Relaxed structures: Fm-3m LiBr(100) on Cmc21 Rb2S3(110)

10 cells of LiBr(100) on 3 of Rb2S3(110), with [011] along [001]; the film is strained by −0.4% and −0.7% in the plane and +0.6% along its normal. The learned potential PET-MAD placed the film on the substrate, for up to three pairs of terminations. DFT then relaxed up to 6 Å on each side of the interface, with the rest of the substrate held and the rest of the film rigid, and the same atoms of each slab alone.

The interface (70 Br, 70 Li, 36 Rb and 54 S atoms), relaxed in r2SCAN+rVV10:
230
Lattice="0 7.6384 0 -19.1627 0 0 0 0 50.4" pbc="T T F"
Rb -18.417 0.175 7.042
Rb -12.03 0.175 7.042
Rb -5.642 0.175 7.042
S -15.215 0.984 7.008
S -8.827 0.984 7.008
S -2.44 0.984 7.008
S -16.32 2.272 8.203
S -9.932 2.272 8.203
S -3.544 2.272 8.203
Rb -15.512 5.792 8.83
Rb -9.125 5.792 8.83
Rb -2.737 5.792 8.83
S -18.693 5.084 9.068
S -12.306 5.084 9.068
S -5.918 5.084 9.068
S -16.92 1.218 9.905
S -10.532 1.218 9.905
S -4.144 1.218 9.905
Rb -13.709 2.099 10.043
Rb -7.321 2.099 10.043
Rb -0.934 2.099 10.043
S -12.883 6.232 10.717
S -6.495 6.232 10.717
S -0.108 6.232 10.717
S -14.236 5.061 11.802
S -7.848 5.061 11.802
S -1.461 5.061 11.802
Rb -17.432 3.839 12.073
Rb -11.044 3.839 12.073
Rb -4.657 3.839 12.073
Rb -16.229 0.02 12.939
Rb -9.841 0.02 12.939
Rb -3.453 0.02 12.939
S -13.011 1.253 13.198
S -6.624 1.253 13.198
S -0.236 1.253 13.198
S -14.355 2.417 14.288
S -7.967 2.417 14.288
S -1.579 2.417 14.288
Rb -13.503 5.951 14.901
Rb -7.115 5.951 14.901
Rb -0.728 5.951 14.901
S -16.67 5.072 15.162
S -10.283 5.072 15.162
S -3.895 5.072 15.162
S -14.962 1.253 15.908
S -8.575 1.253 15.908
S -2.187 1.253 15.908
Rb -18.13 2.132 16.169
Rb -11.742 2.132 16.169
Rb -5.355 2.132 16.169
S -17.278 6.236 16.782
S -10.891 6.236 16.782
S -4.503 6.236 16.782
S -18.622 5.072 17.872
S -12.234 5.072 17.872
S -5.846 5.072 17.872
Rb -15.404 3.839 18.131
Rb -9.017 3.839 18.131
Rb -2.629 3.839 18.131
Rb -7.828 0.034 18.928
Rb -14.215 0.022 18.968
Rb -1.426 0.018 18.981
S -17.392 1.245 19.307
S -4.566 1.245 19.26
S -11.003 1.257 19.282
S -5.961 2.404 20.312
S -18.761 2.397 20.399
S -12.381 2.405 20.363
S -8.371 5.066 21.033
Rb -17.937 5.904 21.027
Rb -11.546 5.94 20.986
Rb -5.173 5.936 20.974
S -14.752 5.031 21.16
S -1.97 5.041 21.225
S -6.636 1.187 21.876
S -13.003 1.199 21.959
S -0.229 1.191 21.992
Rb -16.173 1.885 22.332
Rb -9.795 1.949 22.293
Rb -3.423 1.875 22.295
S -8.878 6.171 22.732
S -15.296 6.079 22.874
S -2.578 6.085 22.918
Rb -6.897 3.901 23.757
Rb -13.123 3.954 23.855
S -3.853 4.762 23.919
Rb -0.514 3.87 23.994
S -16.416 4.742 24.027
S -9.948 4.894 23.975
Li -15.951 4.855 26.431
Li -4.09 4.902 26.364
Br -13.916 6.572 26.842
Br -6.31 6.562 26.823
Br -13.963 2.74 26.914
Br -6.292 2.73 26.864
Br -17.815 2.838 26.864
Br -10.183 2.808 26.924
Br -2.384 2.812 26.914
Li -8.401 4.802 27.042
Br -17.823 6.692 26.996
Br -2.368 6.698 26.957
Li -4.41 0.865 27.145
Br -10.146 6.731 27.116
Li -15.859 0.875 27.165
Li -12.079 0.885 27.191
Li -8.149 0.854 27.175
Li -0.507 0.928 27.209
Li -11.932 4.808 27.258
Li -0.51 4.803 27.355
Li -6.255 2.851 29.638
Li -6.259 6.542 29.594
Br -15.866 0.893 29.735
Br -4.381 0.885 29.718
Li -17.75 2.827 29.699
Li -13.994 2.835 29.679
Li -10.117 2.772 29.674
Li -2.494 2.816 29.673
Br -15.876 4.708 29.722
Br -8.209 4.698 29.704
Br -4.36 4.706 29.714
Li -17.751 6.613 29.692
Li -13.992 6.568 29.654
Li -2.495 6.612 29.691
Li -10.108 6.662 29.738
Br -12.077 0.901 29.777
Br -8.17 0.904 29.756
Br -0.534 0.919 29.777
Br -12.047 4.703 29.777
Br -0.537 4.716 29.814
Li -15.87 0.896 32.472
Li -12.037 0.896 32.472
Li -8.205 0.896 32.472
Li -4.372 0.896 32.472
Li -0.54 0.896 32.472
Br -17.786 2.805 32.472
Br -13.954 2.805 32.472
Br -10.121 2.805 32.472
Br -6.289 2.805 32.472
Br -2.456 2.805 32.472
Li -15.87 4.715 32.472
Li -12.037 4.715 32.472
Li -8.205 4.715 32.472
Li -4.372 4.715 32.472
Li -0.54 4.715 32.472
Br -17.786 6.625 32.472
Br -13.954 6.625 32.472
Br -10.121 6.625 32.472
Br -6.289 6.625 32.472
Br -2.456 6.625 32.472
Br -15.87 0.896 35.21
Br -12.037 0.896 35.21
Br -8.205 0.896 35.21
Br -4.372 0.896 35.21
Br -0.54 0.896 35.21
Li -17.786 2.805 35.21
Li -13.954 2.805 35.21
Li -10.121 2.805 35.21
Li -6.289 2.805 35.21
Li -2.456 2.805 35.21
Br -15.87 4.715 35.21
Br -12.037 4.715 35.21
Br -8.205 4.715 35.21
Br -4.372 4.715 35.21
Br -0.54 4.715 35.21
Li -17.786 6.625 35.21
Li -13.954 6.625 35.21
Li -10.121 6.625 35.21
Li -6.289 6.625 35.21
Li -2.456 6.625 35.21
Li -15.87 0.896 37.947
Li -12.037 0.896 37.947
Li -8.205 0.896 37.947
Li -4.372 0.896 37.947
Li -0.54 0.896 37.947
Br -17.786 2.805 37.947
Br -13.954 2.805 37.947
Br -10.121 2.805 37.947
Br -6.289 2.805 37.947
Br -2.456 2.805 37.947
Li -15.87 4.715 37.947
Li -12.037 4.715 37.947
Li -8.205 4.715 37.947
Li -4.372 4.715 37.947
Li -0.54 4.715 37.947
Br -17.786 6.625 37.947
Br -13.954 6.625 37.947
Br -10.121 6.625 37.947
Br -6.289 6.625 37.947
Br -2.456 6.625 37.947
Br -15.867 0.893 40.639
Br -12.035 0.893 40.639
Br -8.202 0.893 40.639
Br -4.37 0.893 40.639
Br -0.537 0.893 40.639
Br -15.867 4.712 40.639
Br -12.035 4.712 40.639
Br -8.202 4.712 40.639
Br -4.37 4.712 40.639
Br -0.537 4.712 40.639
Li -17.774 2.812 40.724
Li -13.942 2.812 40.724
Li -10.109 2.812 40.724
Li -6.277 2.812 40.724
Li -2.444 2.812 40.724
Li -17.774 6.631 40.724
Li -13.942 6.631 40.724
Li -10.109 6.631 40.724
Li -6.277 6.631 40.724
Li -2.444 6.631 40.724
Li -15.869 0.897 43.206
Li -12.037 0.897 43.206
Li -8.204 0.897 43.206
Li -4.372 0.897 43.206
Li -0.539 0.897 43.206
Li -15.869 4.716 43.206
Li -12.037 4.716 43.206
Li -8.204 4.716 43.206
Li -4.372 4.716 43.206
Li -0.539 4.716 43.206
Br -17.786 2.801 43.445
Br -13.953 2.801 43.445
Br -10.121 2.801 43.445
Br -6.288 2.801 43.445
Br -2.456 2.801 43.445
Br -17.786 6.62 43.445
Br -13.953 6.62 43.445
Br -10.121 6.62 43.445
Br -6.288 6.62 43.445
Br -2.456 6.62 43.445

The strained slab of Fm-3m LiBr(100) alone (70 Br and 70 Li atoms), relaxed in r2SCAN+rVV10:
140
Lattice="0 7.6384 0 -19.1627 0 0 0 0 30.24" pbc="T T F"
Br -17.787 2.76 6.884
Br -13.954 2.753 6.885
Br -10.122 2.768 6.882
Br -6.29 2.763 6.883
Br -2.458 2.763 6.886
Br -17.792 6.577 6.885
Br -13.959 6.572 6.883
Br -10.127 6.59 6.884
Br -6.291 6.582 6.884
Br -2.458 6.582 6.882
Li -12.026 0.842 7.125
Li -15.868 0.851 7.13
Li -8.206 0.859 7.131
Li -4.374 0.854 7.131
Li -0.541 0.853 7.131
Li -15.87 4.671 7.129
Li -12.045 4.669 7.13
Li -8.205 4.673 7.128
Li -4.373 4.674 7.13
Li -0.542 4.679 7.127
Li -17.791 2.766 9.588
Li -13.959 2.766 9.587
Li -10.125 2.77 9.595
Li -6.292 2.772 9.591
Li -2.459 2.767 9.593
Li -17.791 6.58 9.594
Li -13.956 6.59 9.587
Li -10.127 6.59 9.598
Li -6.292 6.59 9.589
Li -2.458 6.587 9.595
Br -15.871 0.851 9.691
Br -12.04 0.853 9.692
Br -8.209 0.854 9.691
Br -4.376 0.857 9.692
Br -0.544 0.853 9.694
Br -15.872 4.669 9.692
Br -12.042 4.673 9.691
Br -8.209 4.673 9.692
Br -4.376 4.678 9.692
Br -0.544 4.673 9.694
Li -15.875 0.856 12.385
Li -12.043 0.856 12.385
Li -8.21 0.856 12.385
Li -4.378 0.856 12.385
Li -0.545 0.856 12.385
Br -17.791 2.766 12.385
Br -13.959 2.766 12.385
Br -10.126 2.766 12.385
Br -6.294 2.766 12.385
Br -2.461 2.766 12.385
Li -15.875 4.676 12.385
Li -12.043 4.676 12.385
Li -8.21 4.676 12.385
Li -4.378 4.676 12.385
Li -0.545 4.676 12.385
Br -17.791 6.585 12.385
Br -13.959 6.585 12.385
Br -10.126 6.585 12.385
Br -6.294 6.585 12.385
Br -2.461 6.585 12.385
Br -15.875 0.856 15.122
Br -12.043 0.856 15.122
Br -8.21 0.856 15.122
Br -4.378 0.856 15.122
Br -0.545 0.856 15.122
Li -17.791 2.766 15.122
Li -13.959 2.766 15.122
Li -10.126 2.766 15.122
Li -6.294 2.766 15.122
Li -2.461 2.766 15.122
Br -15.875 4.676 15.122
Br -12.043 4.676 15.122
Br -8.21 4.676 15.122
Br -4.378 4.676 15.122
Br -0.545 4.676 15.122
Li -17.791 6.585 15.122
Li -13.959 6.585 15.122
Li -10.126 6.585 15.122
Li -6.294 6.585 15.122
Li -2.461 6.585 15.122
Li -15.875 0.856 17.86
Li -12.043 0.856 17.86
Li -8.21 0.856 17.86
Li -4.378 0.856 17.86
Li -0.545 0.856 17.86
Br -17.791 2.766 17.86
Br -13.959 2.766 17.86
Br -10.126 2.766 17.86
Br -6.294 2.766 17.86
Br -2.461 2.766 17.86
Li -15.875 4.676 17.86
Li -12.043 4.676 17.86
Li -8.21 4.676 17.86
Li -4.378 4.676 17.86
Li -0.545 4.676 17.86
Br -17.791 6.585 17.86
Br -13.959 6.585 17.86
Br -10.126 6.585 17.86
Br -6.294 6.585 17.86
Br -2.461 6.585 17.86
Br -15.873 0.853 20.552
Br -12.04 0.853 20.552
Br -8.207 0.853 20.552
Br -4.375 0.853 20.552
Br -0.542 0.853 20.552
Li -17.779 2.772 20.637
Li -13.947 2.772 20.637
Li -10.114 2.772 20.637
Li -6.282 2.772 20.637
Li -2.449 2.772 20.637
Br -15.873 4.672 20.552
Br -12.04 4.672 20.552
Br -8.207 4.672 20.552
Br -4.375 4.672 20.552
Br -0.542 4.672 20.552
Li -17.779 6.592 20.637
Li -13.947 6.592 20.637
Li -10.114 6.592 20.637
Li -6.282 6.592 20.637
Li -2.449 6.592 20.637
Li -15.874 0.857 23.119
Li -12.042 0.857 23.119
Li -8.209 0.857 23.119
Li -4.377 0.857 23.119
Li -0.544 0.857 23.119
Li -15.874 4.676 23.119
Li -12.042 4.676 23.119
Li -8.209 4.676 23.119
Li -4.377 4.676 23.119
Li -0.544 4.676 23.119
Br -17.791 2.762 23.358
Br -13.958 2.762 23.358
Br -10.126 2.762 23.358
Br -6.293 2.762 23.358
Br -2.461 2.762 23.358
Br -17.791 6.581 23.358
Br -13.958 6.581 23.358
Br -10.126 6.581 23.358
Br -6.293 6.581 23.358
Br -2.461 6.581 23.358
